Relaxed structures from a DFT study of gaseous GeMeI2; name: diiodo(methyl)germanium

They can include metastable forms and fragments. An ion may have rearranged or come apart. Learned potentials proposed many of the starting structures.

The neutral form of GeMeI2 (1 C, 1 Ge, 3 H and 2 I atoms, doublet), relaxed in ωB97X-D3(BJ):
7
pbc="F F F"
Ge 0.085 1.094 0.151
C 0.453 -0.732 -0.458
H -0.315 -1.388 -0.044
H 1.435 -1.044 -0.101
H 0.418 -0.766 -1.547
I -2.192 1.733 -0.648
I 0.115 1.104 2.648

The cation of GeMeI2 (1 C, 1 Ge, 3 H and 2 I atoms, charge +1, singlet), relaxed in ωB97X-D3(BJ):
7
pbc="F F F"
Ge -0.225 0.803 0.319
C 0.289 -0.91 -0.367
H -0.525 -1.607 -0.147
H 1.207 -1.239 0.119
H 0.412 -0.836 -1.449
I -1.832 2.14 -0.839
I 0.674 1.65 2.363

The anion of GeMeI2 (1 C, 1 Ge, 3 H and 2 I atoms, charge -1, singlet), relaxed in ωB97X-D3(BJ):
7
pbc="F F F"
Ge 0.299 1.315 0.047
C 0.464 -0.631 -0.437
H -0.331 -1.229 0.009
H 1.432 -1.001 -0.084
H 0.418 -0.728 -1.527
I -2.274 1.454 -0.665
I -0.008 0.82 2.656
